Relaxed structures from a DFT study of interstitial H in amorphous InGaZnO4 of low density (5.24 g/cm³)

They can include metastable forms and reference structures, such as a clean host or a free molecule. Learned potentials proposed many of the starting structures, and made any amorphous part.

A periodic cell (Ga24HIn24O96Zn24, charge +1), relaxed in r2SCAN:
169
Lattice="13.4297 0 0 0 13.4297 0 0 0 13.4297" pbc="T T T"
In 11.454 0.294 0.024
In 7.835 5.21 0.028
Zn 4.319 5.977 0.134
O 4.034 2.228 0.237
O 8.985 9.685 0.15
O 5.419 10.323 0.206
O 6.948 1.909 0.298
O 12.312 2.347 0.757
O 11.451 7.816 0.76
O 9.801 1.432 1.035
Ga 9.832 11.111 1.036
O 1.86 0.084 1.247
O 8.578 6.475 1.446
O 1.705 3.008 1.476
In 9.632 8.189 1.599
O 3.641 5.14 1.693
O 12.45 13.09 1.721
O 7.977 3.902 1.813
In 13.302 8.039 1.764
Ga 5.016 11.034 1.803
O 4.944 12.952 1.769
Ga 6.738 2.629 2.023
Ga 3.51 3.306 2.02
In 0.398 1.315 2.066
O 8.696 11.979 2.197
O 10.845 10.305 2.328
Zn 8.932 0.392 2.45
In 10.938 2.73 2.361
O 3.343 10.615 2.383
H 7.763 11.551 2.364
Zn 2.785 12.444 2.432
O 1.783 7.638 2.48
O 6.58 10.765 2.68
O 5.056 2.562 2.826
Zn 12.489 11.468 2.8
Zn 8.879 5.203 2.925
O 7.309 1.212 3.038
O 0.148 9.803 2.979
O 10.76 4.639 3.052
In 2.458 5.883 3.292
Zn 2.173 9.373 3.264
O 12.138 7.251 3.406
O 8.819 8.547 3.465
In 5.346 0.431 3.648
O 12.567 2.158 3.62
O 0.46 4.907 3.635
O 9.976 1.314 3.932
O 1.646 1.5 3.913
O 2.993 3.835 3.892
Ga 12.128 5.487 3.977
Zn 9.767 10.239 3.953
Ga 1.184 3.28 4.246
Ga 6.735 9.877 4.227
O 3.374 12.716 4.286
O 6.273 8.122 4.463
O 12.154 12.55 4.491
O 8.037 5.597 4.62
Ga 11.674 0.878 4.674
Ga 7.982 7.416 4.691
In 12.74 8.677 4.781
Zn 8.196 1.288 4.892
Zn 4.594 3.296 4.971
O 3.476 6.517 4.973
O 2.979 9.352 5.142
O 8.204 10.702 5.131
O 6.696 13.255 5.125
Ga 2.659 0.725 5.255
Zn 4.557 8.141 5.343
O 11.062 9.798 5.389
Zn 3.659 11.172 5.445
O 4.411 1.396 5.483
O 6.707 2.647 5.53
O 5.527 10.579 5.516
O 11.88 5.539 5.819
O 0.399 10.196 5.822
O 1.008 3.598 6.041
O 0.629 7.521 5.998
In 7.583 4.342 6.237
Ga 6.859 11.684 6.195
O 8.667 7.96 6.291
In 12.216 11.451 6.253
O 11.755 1.349 6.479
Ga 1.669 9.036 6.456
Ga 6.132 1.075 6.612
O 4.703 4.376 6.636
O 1.623 0.733 6.737
In 0.348 5.518 6.72
Ga 3.595 5.855 6.666
O 8.309 0.866 6.858
O 9.425 3.703 6.932
In 9.477 9.866 6.863
Zn 9.954 1.91 7.219
In 0.137 2.218 7.285
Zn 10.96 4.697 7.329
O 4.607 7.382 7.269
O 3.09 11.67 7.315
O 10.377 11.762 7.297
O 5.908 12.75 7.443
O 2.158 5.726 7.795
O 7.189 5.659 7.795
O 7.824 10.937 7.788
O 12.695 4.048 8.11
In 8.892 6.95 8.063
O 13.065 11.946 8.055
O 2.115 8.922 8.211
In 8.826 12.809 8.242
O 5.712 1.818 8.29
Zn 4.892 3.527 8.319
Ga 4.644 11.723 8.257
In 1.515 12.724 8.272
Ga 5.989 6.94 8.354
O 10.104 8.675 8.494
Zn 11.949 13.382 8.498
O 5.253 10.083 8.819
O 10.313 0.803 8.906
Zn 1.397 7.242 8.858
O 0.122 1.08 9.018
O 13.04 6.657 9.031
O 10.239 5.762 9.112
O 7.381 8.014 9.087
In 3.767 8.762 9.467
In 7.203 10.054 9.635
Ga 5.83 0.688 9.746
In 11.384 7.698 9.681
O 4.534 12.737 9.808
O 7.466 13.227 9.814
O 4.499 4.081 10.022
In 12.65 4.827 10.046
O 5.14 7.03 10.017
O 1.738 12.601 10.363
Zn 3.653 5.722 10.489
O 2.478 7.291 10.466
Zn 10.574 1.684 10.565
O 11.013 3.597 10.746
O 8.779 11.058 10.739
Zn 0.59 0.769 10.872
Zn 6.931 7.256 10.988
Ga 9.832 5.072 11.089
Ga 3.329 12.037 11.068
O 3.564 10.158 11.174
O 5.648 1.491 11.376
O 11.416 6.22 11.418
O 11.505 8.955 11.357
Ga 8.311 12.78 11.41
O 6.469 9.131 11.538
O 12.166 1.055 11.648
O 8.396 6.182 11.552
O 9.243 0.912 11.809
O 0.108 4.25 11.8
Zn 10.209 10.264 11.785
In 4.908 3.364 11.96
O 1.669 1.727 12.135
O 3.21 4.855 12.254
Zn 2.074 7.603 12.331
Zn 12.219 2.977 12.367
Ga 4.714 9.273 12.357
O 9.112 3.816 12.527
Ga 12.061 7.594 12.507
O 3.782 12.895 12.623
O 7.183 12.349 12.768
In 1.693 3.679 12.936
O 5.882 4.983 12.895
O 3.888 7.764 12.944
Zn 7.254 10.372 12.998
O 10.498 11.905 12.972
Ga 8.676 2.125 13.1
O 0.388 7.659 13.099
In 5.664 0.296 13.222
Ga 2.764 0.858 13.298

A periodic cell (Ga24HIn24O96Zn24, charge +1), relaxed in HSE06:
169
Lattice="13.4297 0 0 0 13.4297 0 0 0 13.4297" pbc="T T T"
In 11.485 0.286 0.042
In 7.804 5.183 0.009
Zn 4.309 5.974 0.133
O 4.046 2.232 0.214
O 8.98 9.695 0.153
O 5.431 10.289 0.224
O 6.972 1.859 0.324
O 12.336 2.347 0.768
O 11.431 7.867 0.774
O 9.832 1.446 1.035
Ga 9.824 11.12 1.035
O 1.887 0.111 1.259
O 8.574 6.45 1.399
O 1.724 3.009 1.454
In 9.577 8.173 1.55
O 3.653 5.145 1.708
O 12.496 13.098 1.718
O 7.914 3.922 1.803
In 13.29 8.045 1.772
Ga 5.03 11.021 1.809
O 4.963 12.941 1.779
Ga 6.722 2.618 2.022
Ga 3.513 3.314 2.018
O 8.611 12.056 2.035
In 0.42 1.324 2.074
H 7.75 11.579 2.311
In 10.975 2.717 2.367
O 10.813 10.385 2.367
O 3.35 10.615 2.374
Zn 2.813 12.449 2.426
Zn 8.928 0.423 2.45
O 1.769 7.628 2.475
O 6.583 10.745 2.693
O 5.042 2.536 2.807
Zn 12.479 11.48 2.814
Zn 8.876 5.191 2.899
O 10.767 4.62 3.046
O 0.135 9.791 2.985
O 7.311 1.237 3.069
Zn 2.174 9.368 3.245
In 2.452 5.881 3.279
O 12.175 7.235 3.417
O 8.859 8.489 3.449
O 12.574 2.134 3.621
O 0.469 4.889 3.631
In 5.357 0.428 3.65
O 9.989 1.305 3.939
O 1.648 1.508 3.93
O 3.001 3.838 3.888
Ga 12.137 5.473 3.971
Zn 9.783 10.159 3.985
Ga 6.727 9.88 4.243
Ga 1.208 3.285 4.262
O 3.379 12.72 4.293
O 6.295 8.121 4.47
O 12.163 12.548 4.521
O 8.06 5.592 4.616
Ga 11.682 0.872 4.688
Ga 7.999 7.408 4.697
In 12.752 8.662 4.789
Zn 8.199 1.29 4.904
Zn 4.59 3.298 4.987
O 3.451 6.505 4.963
O 2.979 9.346 5.137
O 8.209 10.68 5.135
O 6.699 13.255 5.13
Ga 2.67 0.726 5.258
Zn 4.554 8.113 5.319
O 11.078 9.765 5.423
O 4.426 1.392 5.472
O 5.533 10.587 5.524
Zn 3.659 11.167 5.454
O 6.716 2.663 5.565
O 11.901 5.519 5.812
O 0.397 10.177 5.828
O 0.62 7.517 6.02
O 1.009 3.6 6.051
In 7.631 4.343 6.233
Ga 6.866 11.685 6.197
O 8.697 7.953 6.291
In 12.221 11.428 6.259
O 11.776 1.362 6.487
Ga 1.676 9.025 6.453
Ga 6.131 1.075 6.612
O 4.645 4.362 6.652
In 0.353 5.511 6.718
Ga 3.577 5.856 6.66
O 1.659 0.759 6.757
O 8.328 0.856 6.856
O 9.449 3.704 6.946
In 9.482 9.86 6.883
Zn 9.965 1.907 7.235
O 4.618 7.361 7.232
In 0.152 2.227 7.296
Zn 10.98 4.707 7.342
O 3.1 11.683 7.327
O 10.387 11.742 7.307
O 5.912 12.747 7.436
O 2.142 5.744 7.79
O 7.196 5.672 7.762
O 7.832 10.941 7.792
O 13.084 11.963 8.031
O 12.717 4.064 8.131
In 8.885 6.961 8.071
O 2.138 8.916 8.202
In 8.841 12.807 8.231
O 5.698 1.808 8.287
Zn 4.841 3.497 8.323
Ga 5.982 6.936 8.329
Ga 4.652 11.731 8.263
In 1.524 12.733 8.265
O 10.089 8.675 8.516
Zn 11.966 13.395 8.485
O 5.247 10.091 8.837
O 10.319 0.791 8.914
Zn 1.386 7.254 8.865
O 0.129 1.09 9.015
O 10.237 5.783 9.107
O 13.033 6.675 9.097
O 7.366 8.013 9.074
In 3.761 8.775 9.483
In 7.199 10.044 9.627
Ga 5.835 0.696 9.748
In 11.367 7.7 9.696
O 4.547 12.74 9.813
O 7.479 13.254 9.782
O 4.446 4.068 10.022
O 5.124 7.029 9.982
In 12.633 4.839 10.063
O 1.751 12.604 10.346
Zn 3.637 5.73 10.495
O 2.474 7.316 10.473
Zn 10.564 1.675 10.578
O 10.998 3.606 10.748
O 8.757 11.059 10.741
Zn 0.593 0.77 10.869
Zn 6.912 7.252 10.971
Ga 9.822 5.072 11.105
Ga 3.335 12.046 11.067
O 3.569 10.167 11.183
O 5.659 1.507 11.374
O 11.385 6.231 11.444
O 11.496 8.958 11.355
Ga 8.28 12.79 11.382
O 8.363 6.15 11.535
O 6.454 9.124 11.525
O 12.161 1.055 11.666
O 9.228 0.897 11.813
O 0.098 4.249 11.8
Zn 10.229 10.306 11.773
In 4.882 3.365 11.942
O 1.672 1.733 12.131
O 3.188 4.857 12.26
Zn 2.052 7.632 12.333
Zn 12.214 2.976 12.374
Ga 4.71 9.272 12.367
O 9.096 3.802 12.533
Ga 12.039 7.613 12.523
O 3.779 12.912 12.616
O 7.12 12.341 12.695
In 1.683 3.677 12.923
O 5.862 4.973 12.87
O 3.874 7.768 12.944
Zn 7.249 10.377 12.971
O 10.55 11.896 12.991
Ga 8.684 2.109 13.107
O 0.363 7.676 13.113
In 5.657 0.302 13.214
Ga 2.767 0.874 13.297

A periodic cell (Ga24HIn24O96Zn24, charge +1), relaxed in r2SCAN:
169
Lattice="13.4297 0 0 0 13.4297 0 0 0 13.4297" pbc="T T T"
In 11.4 0.31 0.002
In 7.85 5.095 0.068
Zn 4.302 6.008 0.092
O 4.01 2.292 0.224
O 9.11 9.655 0.172
O 6.941 1.978 0.266
O 5.607 10.151 0.365
O 12.167 2.411 0.786
O 11.395 7.456 0.789
Ga 10.224 10.947 1.029
O 9.732 1.267 1.071
O 1.781 0.132 1.252
O 1.695 3.046 1.471
O 8.376 6.405 1.53
In 9.574 8.033 1.517
O 3.474 5.237 1.618
O 4.81 13.064 1.623
Ga 4.911 11.153 1.674
O 12.424 13.175 1.693
O 8.248 3.67 1.915
In 0.326 1.417 2.033
Ga 3.543 3.395 1.988
In 12.996 8.348 1.983
O 11.476 9.996 1.992
Ga 6.827 2.53 2.073
O 3.229 10.636 2.106
In 10.744 2.718 2.386
Zn 2.59 12.408 2.444
Zn 8.958 0.093 2.499
O 1.52 7.711 2.517
O 9.403 11.707 2.466
O 5.17 2.849 2.791
Zn 12.485 11.61 2.773
O 7.285 0.973 2.957
Zn 8.829 5.169 3.012
Zn 2.313 9.335 3.135
O 0.457 10.234 3.148
O 6.099 11.293 3.053
O 10.719 4.644 3.158
In 2.33 5.946 3.248
O 8.855 8.577 3.373
O 12.477 2.182 3.598
O 12.058 7.353 3.65
In 5.466 13.406 3.611
O 0.417 4.921 3.688
Zn 9.635 10.35 3.837
O 9.927 1.27 3.942
O 1.593 1.5 3.916
O 2.982 3.872 3.853
Ga 12.103 5.525 3.978
H 0.298 10.082 4.124
Ga 1.212 3.293 4.226
O 6.171 8.274 4.262
Ga 6.523 10.063 4.282
O 3.309 12.629 4.264
O 12.137 12.56 4.497
O 7.918 5.703 4.62
Ga 7.864 7.538 4.57
Ga 11.645 0.89 4.66
Zn 4.714 3.235 4.779
Zn 8.198 1.242 4.887
O 3.386 6.562 4.94
O 2.902 9.363 5.093
Ga 2.692 0.73 5.19
O 8.068 10.706 5.16
O 6.737 13.227 5.236
O 4.468 1.331 5.349
Zn 4.522 8.159 5.309
O 10.867 9.799 5.278
O 6.781 2.615 5.466
Zn 3.575 11.161 5.525
In 12.112 8.087 5.642
O 0.099 9.835 5.76
O 5.428 10.566 5.754
O 11.848 5.768 5.894
O 0.991 3.553 6.03
In 7.501 4.374 6.208
O 0.595 7.362 6.237
In 12.14 11.35 6.174
O 8.408 8.035 6.261
Ga 6.823 11.676 6.329
Ga 1.595 8.932 6.375
O 11.736 1.349 6.473
O 4.845 4.356 6.495
Ga 6.079 1.096 6.564
Ga 3.697 5.819 6.587
O 1.708 0.747 6.724
In 0.417 5.389 6.832
In 9.373 9.871 6.797
O 8.352 0.885 6.88
O 9.417 3.779 6.867
O 4.744 7.338 7.145
Zn 9.939 1.972 7.207
In 0.145 2.143 7.251
Zn 10.963 4.718 7.357
O 3.052 11.644 7.373
O 10.374 11.69 7.351
O 5.883 12.796 7.528
O 2.326 5.625 7.806
O 7.226 5.673 7.815
O 10.694 8.321 7.762
In 8.966 6.902 7.886
O 7.828 10.948 7.856
O 13.093 11.953 7.886
O 12.681 3.994 8.101
O 2.181 8.87 8.117
O 5.691 1.86 8.239
Zn 4.959 3.618 8.265
Ga 6.089 7.044 8.322
Ga 4.618 11.726 8.281
In 1.508 12.755 8.278
In 8.85 12.84 8.255
Zn 11.939 13.347 8.388
Zn 1.509 7.176 8.803
O 10.349 0.814 8.893
O 5.255 10.095 8.852
O 0.13 1.032 9.003
O 13.15 6.564 9.049
O 10.235 5.796 9.111
O 7.593 8.055 9.083
In 3.742 8.826 9.518
In 11.44 7.624 9.584
Ga 5.819 0.703 9.683
In 7.179 10.077 9.695
O 4.505 12.764 9.815
O 7.466 13.255 9.817
O 4.664 4.208 9.976
O 5.222 7.155 9.969
In 12.698 4.776 10.069
O 1.704 12.566 10.369
Zn 3.725 5.8 10.46
O 2.5 7.346 10.489
Zn 10.619 1.669 10.559
O 11.018 3.598 10.728
O 8.783 11.075 10.745
Zn 0.586 0.765 10.89
Zn 7.036 7.273 10.972
Ga 9.872 5.073 11.124
Ga 3.311 12.068 11.083
O 3.638 10.199 11.246
O 5.638 1.524 11.32
O 11.394 8.853 11.272
O 11.473 6.184 11.396
Ga 8.296 12.795 11.41
O 8.417 6.135 11.616
O 6.546 9.141 11.575
O 12.189 1.095 11.666
Zn 10.247 10.28 11.742
O 9.286 0.885 11.82
O 0.133 4.233 11.829
In 4.936 3.402 11.92
O 1.697 1.723 12.127
O 3.258 4.851 12.174
Zn 12.195 3.023 12.417
Zn 2.013 7.775 12.364
Ga 4.799 9.282 12.413
Ga 12.064 7.569 12.525
O 9.179 3.768 12.578
O 3.775 12.923 12.619
O 7.168 12.364 12.775
In 1.758 3.682 12.92
O 3.87 7.805 12.931
O 10.63 11.84 12.92
O 5.885 4.962 12.974
Ga 8.706 2.073 13.143
O 0.327 7.956 13.126
Zn 7.39 10.402 13.062
In 5.657 0.374 13.174
Ga 2.762 0.874 13.346

A periodic cell (Ga24HIn24O96Zn24, charge +1), relaxed in HSE06:
169
Lattice="13.4297 0 0 0 13.4297 0 0 0 13.4297" pbc="T T T"
In 11.435 0.289 -0.001
In 7.794 5.005 0.029
Zn 4.29 6.001 0.078
O 3.976 2.332 0.209
O 9.155 9.671 0.248
O 6.953 1.914 0.265
O 5.645 10.142 0.374
O 11.256 7.457 0.736
O 12.179 2.43 0.774
O 9.764 1.228 1.069
Ga 10.426 10.848 1.063
O 1.871 0.154 1.39
O 1.693 3.084 1.466
O 8.262 6.336 1.489
In 9.408 7.961 1.45
O 3.471 5.285 1.637
Ga 4.914 11.181 1.648
O 4.944 13.068 1.571
O 12.479 13.231 1.676
In 12.968 8.196 1.798
O 8.204 3.632 1.867
O 11.852 10.032 1.933
In 0.366 1.447 2.037
Ga 3.545 3.43 1.977
O 3.267 10.595 2.04
Ga 6.815 2.46 2.065
In 10.78 2.676 2.374
Zn 9.029 0.034 2.522
O 9.624 11.655 2.497
O 1.432 7.799 2.584
Zn 2.339 12.213 2.595
O 5.172 2.854 2.768
Zn 12.565 11.701 2.807
O 7.322 0.926 2.967
Zn 8.786 5.105 2.978
O 10.697 4.603 3.126
O 6.081 11.258 3.067
In 2.302 5.979 3.226
Zn 2.309 9.388 3.154
O 0.903 10.943 3.342
O 8.896 8.523 3.36
O 12.074 7.282 3.504
O 12.479 2.172 3.589
In 5.474 13.353 3.583
O 0.42 4.923 3.659
O 2.992 3.902 3.832
O 9.94 1.263 3.943
Zn 9.599 10.309 3.89
O 1.582 1.532 3.96
Ga 12.085 5.468 3.95
Ga 1.249 3.325 4.241
O 6.198 8.259 4.284
Ga 6.506 10.051 4.311
H 0.729 10.774 4.295
O 3.382 12.652 4.277
O 12.102 12.569 4.543
O 7.922 5.677 4.601
Ga 7.889 7.512 4.582
Ga 11.654 0.906 4.679
Zn 4.713 3.256 4.767
Zn 8.183 1.235 4.883
O 3.328 6.573 4.921
O 2.932 9.379 5.11
Ga 2.71 0.742 5.186
O 8.068 10.687 5.171
O 6.699 13.227 5.246
Zn 4.521 8.124 5.292
In 12.3 8.183 5.337
O 10.898 9.736 5.324
O 4.457 1.374 5.369
O 6.78 2.631 5.494
Zn 3.612 11.183 5.545
O 0.175 9.934 5.715
O 11.871 5.795 5.837
O 5.449 10.56 5.786
O 0.993 3.61 6.032
In 7.565 4.363 6.205
O 0.594 7.43 6.217
O 8.473 7.996 6.249
In 12.127 11.354 6.201
Ga 6.822 11.687 6.347
Ga 1.624 8.986 6.397
Ga 6.014 1.103 6.541
O 11.785 1.38 6.484
O 4.722 4.338 6.503
Ga 3.621 5.815 6.568
O 1.734 0.765 6.731
O 8.415 0.856 6.839
O 9.454 3.768 6.838
In 0.376 5.439 6.814
In 9.366 9.851 6.838
O 4.699 7.302 7.117
Zn 9.967 1.965 7.201
In 0.191 2.179 7.246
Zn 10.961 4.766 7.329
O 10.357 11.671 7.315
O 3.056 11.648 7.392
O 5.861 12.8 7.531
O 2.248 5.684 7.793
O 7.186 5.656 7.789
O 7.817 10.956 7.871
O 13.097 11.985 7.886
In 8.885 6.933 7.964
O 12.682 4.025 8.08
O 10.346 8.49 8.147
O 2.17 8.894 8.143
O 5.692 1.854 8.231
Zn 4.866 3.569 8.245
In 8.872 12.84 8.226
Ga 6.001 6.981 8.317
Ga 4.619 11.718 8.303
In 1.515 12.769 8.267
Zn 11.986 13.412 8.393
Zn 1.442 7.221 8.819
O 10.358 0.798 8.893
O 5.231 10.088 8.893
O 0.172 1.071 8.999
O 10.207 5.77 9.074
O 13.085 6.591 9.06
O 7.449 8.017 9.087
In 11.38 7.609 9.63
In 3.714 8.827 9.562
Ga 5.83 0.7 9.668
In 7.171 10.039 9.691
O 4.525 12.756 9.834
O 7.493 13.278 9.783
O 4.513 4.14 9.959
In 12.661 4.768 10.043
O 5.13 7.1 9.96
O 1.719 12.562 10.348
Zn 3.635 5.769 10.453
O 2.439 7.36 10.499
Zn 10.597 1.646 10.569
O 10.994 3.581 10.707
O 8.771 11.044 10.759
Zn 0.6 0.751 10.898
Zn 6.963 7.231 10.972
Ga 9.826 5.026 11.096
Ga 3.313 12.072 11.09
O 5.64 1.525 11.305
O 11.414 8.848 11.303
O 3.637 10.2 11.273
O 11.413 6.15 11.383
Ga 8.285 12.779 11.368
O 8.366 6.074 11.582
O 6.535 9.107 11.581
O 12.181 1.075 11.66
Zn 10.304 10.326 11.709
O 9.295 0.831 11.834
O 0.14 4.183 11.759
In 4.871 3.381 11.89
O 1.667 1.652 12.213
O 3.2 4.856 12.19
Zn 12.191 3.007 12.395
Zn 1.991 7.737 12.375
Ga 4.8 9.286 12.445
O 9.142 3.715 12.548
Ga 11.987 7.525 12.504
O 3.778 12.928 12.621
O 7.168 12.337 12.722
In 1.736 3.63 12.897
O 5.845 4.939 12.907
O 3.848 7.813 12.942
O 10.764 11.776 12.957
In 5.682 0.341 13.123
O 0.271 7.803 13.144
Zn 7.425 10.396 13.06
Ga 8.714 2.021 13.156
Ga 2.785 0.842 13.428

A periodic cell (Ga24HIn24O96Zn24, charge -1), relaxed in r2SCAN:
169
Lattice="13.4297 0 0 0 13.4297 0 0 0 13.4297" pbc="T T T"
In 11.461 0.26 0.016
In 7.781 5.2 0.048
O 4.185 2.071 0.137
Zn 4.265 5.953 0.085
O 8.856 9.731 0.277
O 5.371 10.054 0.265
O 7 1.763 0.408
O 12.477 2.441 0.717
O 11.367 7.987 0.709
O 9.948 1.558 0.967
Ga 9.576 11.237 1.163
O 1.935 0.072 1.27
O 1.83 3.006 1.396
O 8.524 6.479 1.467
O 3.511 5.296 1.689
In 13.219 8.094 1.693
In 9.58 8.194 1.655
Ga 4.776 10.891 1.712
O 5.044 12.799 1.679
O 12.451 13.175 1.748
O 7.997 3.865 1.782
In 0.49 1.342 2.022
Ga 6.731 2.606 2.076
Ga 3.51 3.48 2.103
O 8.539 12.27 2.235
In 11.102 2.848 2.295
O 3.091 10.695 2.268
O 10.677 10.441 2.399
Zn 9.274 0.547 2.493
O 1.655 7.724 2.526
Zn 2.877 12.619 2.613
O 5.116 2.93 2.838
Zn 12.381 11.539 2.812
Zn 8.822 5.172 2.931
O 6.211 10.678 2.871
O 10.749 4.715 2.993
O 0.006 9.857 2.954
O 7.513 1.262 3.079
In 6.616 12.773 3.064
In 2.363 5.978 3.336
Zn 2.03 9.485 3.282
O 12.042 7.303 3.355
O 8.786 8.48 3.55
O 12.71 2.275 3.611
O 0.405 4.968 3.635
O 1.702 1.534 3.872
O 10.148 1.514 3.926
O 2.915 3.924 3.905
Ga 12.076 5.554 3.969
Zn 9.672 10.22 4.011
Ga 1.115 3.289 4.216
Ga 6.631 9.755 4.357
O 3.07 12.592 4.477
O 12.135 12.632 4.514
O 6.269 8.002 4.618
Ga 11.79 1 4.692
O 8.025 5.53 4.655
In 12.673 8.709 4.734
Zn 4.639 3.248 4.846
Ga 8.015 7.342 4.822
Zn 8.196 1.342 4.941
O 3.409 6.553 5.024
O 2.929 9.344 5.123
O 8.116 10.638 5.145
O 6.639 13.147 5.101
Ga 2.635 0.749 5.266
Zn 4.502 8.145 5.43
O 11.018 9.816 5.395
Zn 3.624 11.147 5.54
O 6.714 2.565 5.578
O 4.221 1.551 5.718
O 5.477 10.475 5.693
O 11.819 5.543 5.804
O 0.347 10.178 5.821
O 0.551 7.513 5.938
O 0.975 3.626 6.009
In 12.194 11.48 6.247
In 7.543 4.298 6.297
Ga 6.839 11.645 6.258
O 8.733 7.84 6.425
Ga 1.616 8.995 6.424
Ga 5.836 1.018 6.451
O 11.869 1.434 6.5
O 4.799 4.397 6.582
O 8.633 0.645 6.665
In 0.322 5.525 6.652
Ga 3.619 5.814 6.676
O 1.598 0.811 6.768
O 9.43 3.623 6.829
In 9.481 9.77 6.925
Zn 10.03 1.87 7.175
Zn 10.937 4.614 7.323
O 4.646 7.34 7.324
In 0.201 2.327 7.381
O 3.068 11.606 7.423
O 10.444 11.594 7.432
O 5.859 12.754 7.428
O 2.139 5.686 7.754
O 7.83 10.913 7.799
O 7.307 5.631 7.863
O 13.104 12.081 7.976
O 12.715 4.189 8.134
O 2.14 8.787 8.137
O 5.793 1.783 8.22
Zn 4.928 3.468 8.246
In 8.913 12.76 8.222
Ga 6.094 6.903 8.346
In 9.096 6.909 8.301
Ga 4.653 11.681 8.291
In 1.556 12.802 8.269
Zn 12.022 0.059 8.513
O 10.237 8.645 8.539
O 5.281 10.043 8.823
O 10.341 0.789 8.911
Zn 1.348 7.14 8.862
H 13.249 9.966 9.02
O 0.162 1.161 9.08
O 7.459 7.998 9.114
O 10.181 5.421 9.207
O 12.952 6.899 9.27
In 3.793 8.671 9.374
In 12.061 8.823 9.421
Ga 5.903 0.664 9.675
In 7.221 10.027 9.657
O 4.578 12.722 9.822
O 7.52 13.164 9.763
O 4.505 4.022 9.955
O 5.178 6.98 9.992
In 12.389 5.048 10.072
Zn 3.671 5.662 10.447
O 2.504 7.227 10.417
O 1.743 12.596 10.351
Zn 10.541 1.631 10.598
O 10.988 3.486 10.827
O 8.769 10.987 10.798
Zn 0.601 0.756 10.908
Zn 6.912 7.232 11.001
Ga 3.33 12.002 11.038
Ga 9.745 4.987 11.133
O 3.543 10.118 11.101
O 5.784 1.491 11.304
O 11.392 8.952 11.411
Ga 8.286 12.72 11.407
O 6.415 9.101 11.517
O 0.152 4.197 11.596
O 8.331 6.173 11.598
O 12.174 0.969 11.655
O 11.28 5.957 11.739
O 9.214 0.839 11.836
In 4.91 3.313 11.91
Zn 10.123 10.212 11.995
O 1.688 1.696 12.156
O 3.223 4.776 12.208
Zn 1.95 7.525 12.245
Zn 12.249 2.98 12.29
Ga 4.638 9.189 12.289
O 8.916 3.759 12.441
Ga 11.897 7.509 12.444
O 3.766 12.823 12.602
O 7.071 12.271 12.686
In 1.633 3.678 12.865
O 5.828 4.928 12.927
O 3.766 7.714 12.881
O 0.271 7.59 13.038
Zn 7.154 10.327 12.982
Ga 8.656 2.086 13.109
O 10.392 11.908 13.089
In 5.632 0.309 13.153
Ga 2.801 0.832 13.299
